Relaxed crystal structures

Ba2Cu2ThS5 (C2/m), relaxed in r2SCANh:
{"group": "C2/m", "cell": {"a": 13.667, "b": 4.134, "c": 9.439, "beta": 115.53}, "sites": [["Ba", "4i", 0.1754, 0, 0.6897], ["Cu", "4i", 0.4468, 0, 0.7011], ["Th", "2a", 0, 0, 0], ["S", "2d", 0, 0.5, 0.5], ["S", "4i", 0.1459, 0, 0.3119], ["S", "4i", 0.387, 0, 0.0684]]}

CuSCN (R3m), relaxed in r2SCANh:
{"group": "R3m", "cell": {"a": 3.81, "c": 16.378}, "sites": [["Cu", "3a", 0, 0, 0], ["N", "3a", 0, 0, 0.1159], ["C", "3a", 0, 0, 0.1866], ["S", "3a", 0, 0, 0.288]]}

CuB2PS2 (I-4m2), relaxed in r2SCANh:
{"group": "I-4m2", "cell": {"a": 3.236, "c": 15.305}, "sites": [["Cu", "2a", 0, 0, 0], ["S", "4f", 0, 0.5, 0.1032], ["B", "4e", 0, 0, 0.3234], ["P", "2d", 0, 0.5, 0.75]]}

CuB2PS2 (Cc), relaxed in r2SCANh:
{"group": "Cc", "cell": {"a": 6.152, "b": 10.106, "c": 5.602, "beta": 104.35}, "sites": [["Cu", "4a", 0, 0.0759, 0], ["B", "4a", -0.0124, 0.4143, 0.0046], ["B", "4a", -0.1204, 0.7281, -0.0402], ["P", "4a", 0.3767, 0.0729, 0.1412], ["S", "4a", 0.8163, 0.8916, 0.0882], ["S", "4a", 0.8565, 0.265, 0.1299]]}

ZnB2P2S (Cc), relaxed in r2SCANh:
{"group": "Cc", "cell": {"a": 5.902, "b": 10.276, "c": 5.798, "beta": 108.31}, "sites": [["Zn", "4a", 0, 0.0861, 0], ["B", "4a", -0.0042, 0.4164, -0.0116], ["B", "4a", -0.009, 0.7399, -0.0109], ["P", "4a", 0.4045, 0.0783, 0.1276], ["S", "4a", 0.8422, 0.8932, 0.0855], ["P", "4a", 0.8518, 0.2686, 0.1219]]}
